Relaxed structures from a DFT study of the reaction SiHCl3(g) → SiHCl2* + Cl* (dissociative adsorption) at the two atoms of one dimer (bare Ge and bare Ge) on otherwise H-covered Ge(001)-2×1

They can include metastable forms and reference structures, such as a clean host or a free molecule. Learned potentials proposed many of the starting structures, and made any amorphous part.

A slab (Cl3Ge112H47Si), relaxed in r2SCAN+rVV10 with the first 64 atoms held:
163
Lattice="16.001 0 0 0 16.001 0 0 0 27.5" pbc="T T F"
H 2 0.829 6
H 6 0.829 6
H 10.001 0.829 6
H 14.001 0.829 6
H 2 3.171 6
H 6 3.171 6
H 10.001 3.171 6
H 14.001 3.171 6
H 2 4.829 6
H 6 4.829 6
H 10.001 4.829 6
H 14.001 4.829 6
H 2 7.171 6
H 6 7.171 6
H 10.001 7.171 6
H 14.001 7.171 6
H 2 8.83 6
H 6 8.83 6
H 10.001 8.83 6
H 14.001 8.83 6
H 2 11.172 6
H 6 11.172 6
H 10.001 11.172 6
H 14.001 11.172 6
H 2 12.83 6
H 6 12.83 6
H 10.001 12.83 6
H 14.001 12.83 6
H 2 15.172 6
H 6 15.172 6
H 10.001 15.172 6
H 14.001 15.172 6
Ge 2 2 7
Ge 6 2 7
Ge 10.001 2 7
Ge 14.001 2 7
Ge 2 6 7
Ge 6 6 7
Ge 10.001 6 7
Ge 14.001 6 7
Ge 2 10.001 7
Ge 6 10.001 7
Ge 10.001 10.001 7
Ge 14.001 10.001 7
Ge 2 14.001 7
Ge 6 14.001 7
Ge 10.001 14.001 7
Ge 14.001 14.001 7
Ge 0 2 8.414
Ge 4 2 8.414
Ge 8.001 2 8.414
Ge 12.001 2 8.414
Ge 0 6 8.414
Ge 4 6 8.414
Ge 8.001 6 8.414
Ge 12.001 6 8.414
Ge 0 10.001 8.414
Ge 4 10.001 8.414
Ge 8.001 10.001 8.414
Ge 12.001 10.001 8.414
Ge 0 14.001 8.414
Ge 4 14.001 8.414
Ge 8.001 14.001 8.414
Ge 12.001 14.001 8.414
Ge 4.034 0 9.824
Ge 7.971 0 9.823
Ge 12.036 0 9.821
Ge 15.973 0 9.82
Ge 4.029 4 9.822
Ge 7.966 4.001 9.824
Ge 12.03 4.001 9.823
Ge 15.965 4.001 9.823
Ge 4.029 8 9.823
Ge 7.972 8.001 9.823
Ge 12.041 8 9.822
Ge 15.969 8.001 9.821
Ge 4.028 12.001 9.822
Ge 7.966 12 9.824
Ge 12.03 11.999 9.823
Ge 15.965 12 9.823
Ge 2.002 0 11.149
Ge 10.005 0 11.146
Ge 1.998 4 11.147
Ge 10.006 8 11.145
Ge 1.998 12.001 11.147
Ge 9.995 3.997 11.151
Ge 1.999 8.001 11.15
Ge 9.995 12.003 11.152
Ge 6.004 0 11.324
Ge 14.006 0 11.315
Ge 5.997 3.998 11.322
Ge 13.997 4.004 11.322
Ge 6.003 8 11.318
Ge 14.008 8 11.324
Ge 5.997 12.003 11.322
Ge 13.997 11.997 11.322
Ge 2.001 2.001 12.512
Ge 10.008 1.997 12.511
Ge 1.998 5.999 12.511
Ge 10.04 6.006 12.519
Ge 1.998 10.003 12.511
Ge 10.04 9.993 12.521
Ge 2.001 14 12.512
Ge 10.008 14.004 12.511
Ge 6.003 2.001 12.789
Ge 14.004 1.998 12.774
Ge 5.985 6.005 12.782
Ge 13.982 6 12.786
Ge 5.985 9.996 12.782
Ge 13.982 10.001 12.786
Ge 6.003 14 12.789
Ge 14.004 14.002 12.774
Ge 0.117 2 14.069
Ge 3.882 2 14.074
Ge 8.128 1.999 14.072
Ge 11.894 2.005 14.067
Ge 0.104 5.996 14.055
Ge 3.872 6.004 14.085
Ge 8.105 5.963 14.076
Ge 11.892 6.1 14.122
Ge 11.893 9.901 14.122
Ge 0.104 10.006 14.055
Ge 3.872 9.998 14.085
Ge 8.104 10.039 14.078
Ge 0.117 14.001 14.069
Ge 3.882 14.001 14.074
Ge 8.128 14.003 14.072
Ge 11.894 13.996 14.068
Ge 9.107 8.001 14.978
Ge 0.75 0 15.33
Ge 3.245 0 15.334
Ge 8.767 0 15.335
Ge 11.263 0 15.328
Ge 0.743 4.004 15.328
Ge 3.239 3.998 15.336
Ge 8.81 3.984 15.336
Ge 11.303 4.031 15.308
Ge 0.716 8.001 15.31
Ge 3.202 8.001 15.332
Ge 0.744 11.998 15.328
Ge 3.239 12.003 15.336
Ge 8.81 12.017 15.336
Ge 11.302 11.97 15.308
Ge 11.505 8 15.736
H 0.215 -0.001 16.773
H 3.781 0.001 16.777
H 8.231 0 16.777
H 11.796 0.001 16.772
H 0.208 4.003 16.77
H 3.771 3.996 16.781
H 8.258 4.001 16.771
H 11.8 3.992 16.765
H 0.186 8 16.754
H 3.673 8.002 16.791
H 0.208 11.997 16.77
H 3.772 12.006 16.781
H 8.257 12 16.771
H 11.8 12.011 16.765
H 8.389 7.988 17.156
Cl 6.079 6.324 17.481
Cl 6.091 9.663 17.496
Si 7.134 7.988 17.954
Cl 7.616 7.977 19.918

A slab (Cl3Ge112H47Si), relaxed in r2SCAN+rVV10 with the first 64 atoms held:
163
Lattice="16.001 0 0 0 16.001 0 0 0 27.5" pbc="T T F"
H 2 0.829 6
H 6 0.829 6
H 10.001 0.829 6
H 14.001 0.829 6
H 2 3.171 6
H 6 3.171 6
H 10.001 3.171 6
H 14.001 3.171 6
H 2 4.829 6
H 6 4.829 6
H 10.001 4.829 6
H 14.001 4.829 6
H 2 7.171 6
H 6 7.171 6
H 10.001 7.171 6
H 14.001 7.171 6
H 2 8.83 6
H 6 8.83 6
H 10.001 8.83 6
H 14.001 8.83 6
H 2 11.172 6
H 6 11.172 6
H 10.001 11.172 6
H 14.001 11.172 6
H 2 12.83 6
H 6 12.83 6
H 10.001 12.83 6
H 14.001 12.83 6
H 2 15.172 6
H 6 15.172 6
H 10.001 15.172 6
H 14.001 15.172 6
Ge 2 2 7
Ge 6 2 7
Ge 10.001 2 7
Ge 14.001 2 7
Ge 2 6 7
Ge 6 6 7
Ge 10.001 6 7
Ge 14.001 6 7
Ge 2 10.001 7
Ge 6 10.001 7
Ge 10.001 10.001 7
Ge 14.001 10.001 7
Ge 2 14.001 7
Ge 6 14.001 7
Ge 10.001 14.001 7
Ge 14.001 14.001 7
Ge 0 2 8.414
Ge 4 2 8.414
Ge 8.001 2 8.414
Ge 12.001 2 8.414
Ge 0 6 8.414
Ge 4 6 8.414
Ge 8.001 6 8.414
Ge 12.001 6 8.414
Ge 0 10.001 8.414
Ge 4 10.001 8.414
Ge 8.001 10.001 8.414
Ge 12.001 10.001 8.414
Ge 0 14.001 8.414
Ge 4 14.001 8.414
Ge 8.001 14.001 8.414
Ge 12.001 14.001 8.414
Ge 4.033 0 9.823
Ge 7.971 0 9.823
Ge 12.036 -0.001 9.82
Ge 15.972 0 9.82
Ge 4.028 4 9.822
Ge 7.967 4.001 9.824
Ge 12.033 4.002 9.825
Ge 15.965 4.002 9.825
Ge 4.029 8 9.822
Ge 7.974 8 9.822
Ge 12.042 7.999 9.823
Ge 15.968 8 9.822
Ge 4.027 12.002 9.82
Ge 7.967 12 9.822
Ge 12.033 12 9.823
Ge 15.964 12 9.823
Ge 2.001 0.001 11.149
Ge 10.007 7.998 11.146
Ge 1.996 12.003 11.147
Ge 9.998 12.005 11.148
Ge 10.005 15.998 11.145
Ge 1.998 4.003 11.151
Ge 9.997 3.998 11.152
Ge 1.999 8 11.15
Ge 6.003 0 11.322
Ge 14.006 -0.001 11.316
Ge 5.997 3.996 11.319
Ge 13.998 4.008 11.329
Ge 6.002 7.997 11.314
Ge 14.008 8 11.328
Ge 5.996 12.008 11.315
Ge 13.998 11.995 11.327
Ge 2.001 2.001 12.512
Ge 10.012 1.995 12.508
Ge 2.002 6.002 12.517
Ge 10.042 6.006 12.525
Ge 1.996 10.003 12.508
Ge 10.046 9.995 12.512
Ge 2 14.002 12.512
Ge 10.007 14.002 12.513
Ge 6.003 2 12.786
Ge 14.004 1.998 12.776
Ge 5.986 6.001 12.779
Ge 13.983 6.006 12.799
Ge 5.984 9.999 12.765
Ge 13.982 9.998 12.795
Ge 6.002 14.001 12.787
Ge 14.003 14.001 12.778
Ge 8.103 10.04 14.05
Ge 0.118 2.001 14.069
Ge 3.882 2 14.073
Ge 8.129 1.993 14.063
Ge 11.894 2.003 14.069
Ge 0.112 6.003 14.067
Ge 3.878 6.004 14.089
Ge 8.102 5.954 14.077
Ge 11.887 6.103 14.135
Ge 11.886 9.898 14.128
Ge 0.111 10.003 14.063
Ge 3.876 10.005 14.07
Ge 0.118 14.002 14.07
Ge 3.882 14.003 14.072
Ge 8.124 14 14.073
Ge 11.89 13.994 14.071
Ge 9.087 8.003 14.973
Ge 0.751 0.001 15.331
Ge 3.247 0.001 15.334
Ge 8.764 -0.001 15.333
Ge 11.26 -0.001 15.329
Ge 0.745 4.003 15.33
Ge 3.24 3.996 15.336
Ge 8.809 3.972 15.333
Ge 11.3 4.027 15.313
Ge 0.742 8.005 15.326
Ge 3.235 8.012 15.336
Ge 0.75 11.999 15.329
Ge 3.245 12.004 15.333
Ge 8.798 12.007 15.332
Ge 11.293 11.968 15.312
Ge 11.484 8.006 15.75
H 0.217 0.001 16.774
H 3.783 0.001 16.776
H 8.226 0.003 16.774
H 11.791 0 16.774
H 0.213 3.999 16.773
H 3.766 3.985 16.783
H 8.253 3.964 16.764
H 11.792 3.984 16.771
H 0.212 8.006 16.77
H 3.754 8.039 16.783
H 0.216 11.999 16.772
H 3.784 11.999 16.774
H 8.23 11.97 16.762
H 11.788 12.008 16.77
H 7.865 8.177 16.895
Cl 6.042 6.034 17.471
Si 7.459 7.355 18.067
Cl 9.086 6.377 18.762
Cl 6.704 8.597 19.474

A slab (Cl3Ge112H47Si), relaxed in r2SCAN+rVV10 with the first 64 atoms held:
163
Lattice="16.001 0 0 0 16.001 0 0 0 27.5" pbc="T T F"
H 2 0.829 6
H 6 0.829 6
H 10.001 0.829 6
H 14.001 0.829 6
H 2 3.171 6
H 6 3.171 6
H 10.001 3.171 6
H 14.001 3.171 6
H 2 4.829 6
H 6 4.829 6
H 10.001 4.829 6
H 14.001 4.829 6
H 2 7.171 6
H 6 7.171 6
H 10.001 7.171 6
H 14.001 7.171 6
H 2 8.83 6
H 6 8.83 6
H 10.001 8.83 6
H 14.001 8.83 6
H 2 11.172 6
H 6 11.172 6
H 10.001 11.172 6
H 14.001 11.172 6
H 2 12.83 6
H 6 12.83 6
H 10.001 12.83 6
H 14.001 12.83 6
H 2 15.172 6
H 6 15.172 6
H 10.001 15.172 6
H 14.001 15.172 6
Ge 2 2 7
Ge 6 2 7
Ge 10.001 2 7
Ge 14.001 2 7
Ge 2 6 7
Ge 6 6 7
Ge 10.001 6 7
Ge 14.001 6 7
Ge 2 10.001 7
Ge 6 10.001 7
Ge 10.001 10.001 7
Ge 14.001 10.001 7
Ge 2 14.001 7
Ge 6 14.001 7
Ge 10.001 14.001 7
Ge 14.001 14.001 7
Ge 0 2 8.414
Ge 4 2 8.414
Ge 8.001 2 8.414
Ge 12.001 2 8.414
Ge 0 6 8.414
Ge 4 6 8.414
Ge 8.001 6 8.414
Ge 12.001 6 8.414
Ge 0 10.001 8.414
Ge 4 10.001 8.414
Ge 8.001 10.001 8.414
Ge 12.001 10.001 8.414
Ge 0 14.001 8.414
Ge 4 14.001 8.414
Ge 8.001 14.001 8.414
Ge 12.001 14.001 8.414
Ge 4.033 0 9.823
Ge 7.971 0 9.822
Ge 12.037 0.001 9.819
Ge 15.972 0.001 9.82
Ge 4.027 3.999 9.82
Ge 7.969 4 9.821
Ge 12.036 4 9.821
Ge 15.965 4.001 9.824
Ge 4.029 8.002 9.822
Ge 7.973 8.002 9.822
Ge 12.041 8.002 9.823
Ge 15.968 8.001 9.823
Ge 4.026 12 9.822
Ge 7.966 11.999 9.824
Ge 12.027 11.996 9.828
Ge 15.963 11.999 9.825
Ge 2.001 0.001 11.148
Ge 10.006 0.001 11.143
Ge 1.997 4.001 11.147
Ge 10.003 3.991 11.143
Ge 10.006 8 11.146
Ge 1.999 8.002 11.15
Ge 1.996 11.999 11.15
Ge 9.991 11.994 11.16
Ge 6.002 0.002 11.32
Ge 14.006 0.002 11.316
Ge 5.997 3.995 11.313
Ge 13.999 4.008 11.328
Ge 6.002 8.005 11.315
Ge 14.007 8 11.329
Ge 5.996 12.005 11.319
Ge 13.996 11.991 11.329
Ge 2.001 2.001 12.511
Ge 10.008 1.997 12.511
Ge 1.999 6 12.51
Ge 10.05 5.998 12.504
Ge 2 10 12.517
Ge 10.032 9.984 12.541
Ge 2 14.002 12.51
Ge 10.011 14.005 12.505
Ge 6.002 2.002 12.785
Ge 14.003 2.001 12.778
Ge 5.985 6.002 12.764
Ge 13.983 6.005 12.798
Ge 5.984 10.002 12.782
Ge 13.981 9.994 12.8
Ge 6 14.003 12.783
Ge 14.003 14.004 12.774
Ge 8.111 5.962 14.034
Ge 0.118 2.002 14.07
Ge 3.882 2.001 14.071
Ge 8.125 2.006 14.07
Ge 11.89 2.009 14.071
Ge 0.113 6.001 14.065
Ge 3.879 6 14.072
Ge 11.885 6.104 14.127
Ge 11.886 9.894 14.14
Ge 0.111 9.998 14.067
Ge 3.876 10 14.088
Ge 8.087 10.043 14.104
Ge 0.116 14.003 14.067
Ge 3.881 14.003 14.071
Ge 8.127 14.016 14.056
Ge 11.893 13.999 14.066
Ge 9.082 7.989 14.985
Ge 0.751 0.001 15.33
Ge 3.246 0.001 15.332
Ge 8.764 0.006 15.331
Ge 11.26 0.002 15.328
Ge 0.751 4.004 15.329
Ge 3.247 4 15.332
Ge 8.796 3.999 15.325
Ge 11.291 4.034 15.312
Ge 0.747 7.998 15.329
Ge 3.241 7.994 15.339
Ge 0.741 12 15.326
Ge 3.235 12.009 15.335
Ge 8.808 12.041 15.327
Ge 11.3 11.975 15.309
Ge 11.479 7.994 15.753
H 0.217 -0.001 16.772
H 3.784 0 16.774
H 11.79 -0.001 16.772
H 0.218 4.001 16.772
H 3.786 4.003 16.773
H 8.225 4.034 16.754
H 11.784 3.995 16.77
H 0.214 7.996 16.772
H 3.77 7.977 16.783
H 0.21 12.004 16.77
H 3.755 12.026 16.782
H 11.787 12.02 16.77
H 8.259 12.071 16.763
H 8.224 15.997 16.771
Cl 5.998 10.134 17.623
Cl 7.639 7.264 17.693
H 8.868 9.852 17.837
Si 7.651 9.206 18.343
Cl 7.631 9.231 20.366
